Relaxed point defects in Ni3Cu (I4/mmm)

Each is one defect in a periodic cell, named by the atoms that it adds and removes. Nearby atoms may have rearranged, and its site needn't be the most stable one. Unless it was free, the lattice is the bulk crystal's, which may come from another functional.

One interstitial H atom (Cu10HNi30, net moment 18.4 μB), relaxed in r2SCAN with the lattice free:
41
Lattice="-0.0053 -3.5062 -6.9855 7.0246 -3.5041 0.0043 -17.5657 -0.0082 -0.0092" pbc="T T T"
Ni -14.053 -3.515 -6.992
Ni -15.809 -3.51 -5.251
Ni -8.782 -3.538 -5.25
Ni -10.541 -5.266 -5.248
Ni -7.023 -5.266 -5.246
Ni -3.54 -5.265 -5.246
H -1.758 -5.262 -5.158
Ni 0.024 -5.259 -5.244
Ni 3.508 -5.259 -5.239
Ni -12.297 -3.518 -5.247
Ni -5.27 -3.509 -5.245
Ni -1.759 -3.482 -5.244
Cu -14.053 -3.514 -3.504
Cu -10.542 -3.518 -3.496
Cu -7.021 -3.515 -3.495
Cu -3.518 -3.506 -3.492
Cu 0.005 -3.503 -3.49
Ni -15.805 -1.764 -3.502
Ni -12.298 -1.761 -3.499
Ni -5.267 -1.755 -3.496
Ni -1.757 -1.752 -3.49
Ni -8.78 -1.76 -3.44
Ni -12.297 -3.509 -1.758
Ni -5.271 -3.513 -1.751
Ni -14.052 -1.76 -1.757
Ni -10.544 -1.76 -1.75
Ni -3.517 -1.756 -1.754
Ni 0.008 -1.753 -1.75
Ni -8.779 -3.517 -1.749
Ni -1.755 -3.508 -1.747
Ni 1.76 -3.507 -1.75
Ni -7.016 -1.759 -1.747
Ni -10.53 -3.504 -0.015
Ni 3.505 -3.498 -0.01
Cu -12.298 -1.762 -0.009
Cu -8.776 -1.758 -0.011
Cu -5.264 -1.761 -0.006
Cu -1.755 -1.754 -0.044
Cu 1.76 -1.751 -0.002
Ni -10.545 -0.016 -0.016
Ni -7.011 -0.011 -0.015

One interstitial B atom (BCu16Ni48, net moment 29.6 μB), relaxed in r2SCAN with the lattice free:
65
Lattice="-7.0338 0 7.0152 0 -7.0338 7.0152 7.0338 0 7.0152" pbc="T T T"
Ni -1.75 -1.754 3.702
Ni -1.75 -3.54 5.281
Ni -3.536 -1.754 5.281
Ni 0.036 -1.754 5.281
Ni 0.013 -3.517 7.009
Cu -1.75 -1.754 7.004
Cu 1.76 -1.754 6.992
Ni -1.75 -6.913 8.747
Ni -6.909 -1.754 8.747
Ni 3.409 -1.754 8.747
Ni 0.022 -5.262 8.758
Ni -1.75 -3.517 8.756
Ni 1.758 -3.526 8.758
Ni -3.513 -1.754 8.756
Ni 0.013 -1.754 8.756
B 5.284 -1.754 8.86
Cu -3.509 -7.029 10.52
Cu 0.009 -7.029 10.52
Ni -5.267 -5.271 10.513
Ni -1.75 -5.256 10.529
Ni 1.767 -5.271 10.513
Cu -7.025 -3.513 10.52
Cu -3.509 -3.512 10.508
Cu 0.008 -3.512 10.508
Cu 3.525 -3.513 10.52
Ni -5.252 -1.754 10.529
Ni -1.75 -1.754 10.51
Ni 1.752 -1.754 10.529
Ni -5.268 -7.025 12.261
Ni -1.75 -7.002 12.296
Ni 1.767 -7.025 12.261
Ni -7.021 -5.272 12.261
Ni -3.513 -5.27 12.261
Ni 0.013 -5.27 12.261
Ni 3.521 -5.272 12.261
Ni -5.266 -3.517 12.261
Ni -1.75 -3.524 12.252
Ni 1.766 -3.517 12.261
Ni -3.52 -1.754 12.252
Ni 0.02 -1.754 12.252
Cu -1.75 -1.754 13.916
Ni -7.004 -7.008 14
Ni -3.513 -7.025 14.024
Ni 0.013 -7.025 14.024
Ni 3.504 -7.008 14
Cu -5.267 -5.271 14.013
Cu -1.75 -5.278 14.007
Cu 1.767 -5.271 14.013
Cu 5.284 -5.264 14.007
Ni -3.53 -3.534 14
Ni 0.029 -3.534 14
Ni 3.521 -3.517 14.024
Cu 1.774 -1.754 14.007
Ni -5.258 -7.016 15.774
Ni -1.75 -7.025 15.771
Ni 1.758 -7.016 15.774
Ni -3.522 -5.28 15.774
Ni 0.022 -5.28 15.774
Ni 3.512 -5.262 15.774
Ni -1.75 -3.629 15.762
Ni 1.776 -3.526 15.774
Cu -3.509 -7.029 17.524
Cu 0.008 -7.029 17.524
Ni -1.75 -5.286 17.544
Ni -1.75 -7.018 19.267

One interstitial O atom (Cu16Ni48O, net moment 31.5 μB), relaxed in r2SCAN with the lattice free:
65
Lattice="-7.0382 0 7.0278 0 -7.0382 7.0278 7.0382 0 7.0278" pbc="T T T"
O 0.001 -0.003 1.603
Cu 0.001 -0.003 3.657
Ni 0.001 -1.778 5.287
Ni -1.774 -0.003 5.287
Ni 1.777 -0.003 5.287
Ni -3.518 -3.522 7.029
Ni 0.001 -3.507 7.009
Cu -1.76 -1.764 7.029
Cu 1.762 -1.764 7.029
Ni -3.503 -0.003 7.009
Ni 0.001 -0.003 7.027
Ni 3.505 -0.003 7.009
Ni 0.001 -5.162 8.81
Ni -1.765 -3.512 8.783
Ni 1.767 -3.512 8.783
Ni -3.508 -1.769 8.783
Ni 0.001 -1.764 8.782
Ni 3.51 -1.769 8.783
Ni -5.158 -0.003 8.81
Ni -1.76 -0.003 8.782
Ni 1.762 -0.003 8.782
Ni 5.16 -0.003 8.81
Cu -3.518 -3.522 10.541
Cu 3.52 -3.522 10.541
Ni -1.762 -1.766 10.533
Ni 1.765 -1.766 10.533
Cu 0.001 -0.003 10.535
Ni -1.784 -5.256 10.564
Ni 1.786 -5.256 10.564
Cu 0.001 -3.51 10.551
Ni -5.252 -1.788 10.564
Ni 5.254 -1.788 10.564
Cu -3.506 -0.003 10.551
Cu 3.508 -0.003 10.551
Ni -3.516 -5.277 12.299
Ni 0.001 -5.265 12.315
Ni 3.518 -5.277 12.299
Ni -5.273 -3.52 12.299
Ni -1.763 -3.524 12.299
Ni 1.765 -3.524 12.299
Ni 5.275 -3.52 12.299
Ni -3.52 -1.767 12.299
Ni 0.001 -1.793 12.255
Ni 3.522 -1.767 12.299
Ni -1.789 -0.003 12.255
Ni 1.792 -0.003 12.255
Ni 0.001 -0.003 13.821
Cu -5.266 -5.27 14.034
Cu 5.268 -5.27 14.034
Ni 0.001 -3.537 14.037
Cu -1.77 -1.774 14.034
Cu 1.772 -1.774 14.034
Cu -1.76 -5.28 14.057
Cu 1.762 -5.28 14.057
Ni -3.518 -3.522 14.057
Ni -3.508 -5.275 15.811
Ni 0.001 -5.28 15.81
Ni 3.51 -5.275 15.811
Ni -1.765 -3.532 15.811
Ni 1.767 -3.532 15.811
Ni 0.001 -1.882 15.838
Ni -1.762 -5.277 17.561
Ni 1.765 -5.277 17.561
Cu 0.001 -3.534 17.579
Ni 0.001 -5.25 19.283

One interstitial N atom (Cu16NNi48, net moment 29.2 μB), relaxed in r2SCAN with the lattice free:
65
Lattice="-7.0292 0 7.0193 0 -7.0292 7.0193 7.0292 0 7.0193" pbc="T T T"
N 0.001 -0.003 1.64
Cu 0.001 -0.003 3.612
Ni 0.001 -1.772 5.279
Ni -1.768 -0.003 5.279
Ni 1.77 -0.003 5.279
Ni 0.001 -3.505 7.006
Cu -1.759 -1.762 7.021
Cu 1.761 -1.762 7.021
Ni -3.502 -0.003 7.006
Ni 0.001 -0.003 7.017
Ni 3.504 -0.003 7.006
Ni 0.001 -5.212 8.782
Ni -1.763 -3.514 8.771
Ni 1.765 -3.514 8.771
Ni -3.51 -1.766 8.771
Ni 0.001 -1.764 8.771
Ni 3.512 -1.766 8.771
Ni -5.208 -0.003 8.782
Ni -1.761 -0.003 8.771
Ni 1.763 -0.003 8.771
Ni 5.21 -0.003 8.782
Cu -3.514 -3.517 10.528
Cu 0.001 -3.517 10.528
Cu 3.516 -3.517 10.528
Ni -1.759 -1.763 10.523
Ni 1.761 -1.763 10.523
Cu -3.513 -0.003 10.528
Cu 0.001 -0.003 10.52
Cu 3.515 -0.003 10.528
Ni -1.789 -5.242 10.561
Ni 1.791 -5.242 10.561
Ni -5.238 -1.793 10.561
Ni 5.24 -1.793 10.561
Ni 0.001 -1.781 12.247
Ni -1.778 -0.003 12.247
Ni 1.78 -0.003 12.247
Ni -3.512 -5.272 12.283
Ni 0.001 -5.263 12.298
Ni 3.514 -5.272 12.283
Ni -5.268 -3.516 12.283
Ni -1.759 -3.519 12.283
Ni 1.761 -3.519 12.283
Ni 5.271 -3.516 12.283
Ni -3.515 -1.763 12.283
Ni 3.517 -1.763 12.283
Ni 0.001 -0.003 13.895
Cu -5.258 -5.261 14.01
Cu -1.759 -5.272 14.041
Cu 1.761 -5.272 14.041
Cu 5.26 -5.261 14.01
Ni -3.514 -3.517 14.037
Ni 0.001 -3.529 14.025
Ni 3.516 -3.517 14.037
Cu -1.769 -1.773 14.01
Cu 1.772 -1.773 14.01
Ni -3.51 -5.268 15.791
Ni 0.001 -5.27 15.79
Ni 3.512 -5.268 15.791
Ni -1.763 -3.521 15.791
Ni 1.765 -3.521 15.791
Ni 0.001 -1.823 15.801
Ni -1.759 -5.272 17.542
Ni 1.761 -5.272 17.542
Cu 0.001 -3.518 17.547
Ni 0.001 -5.253 19.266
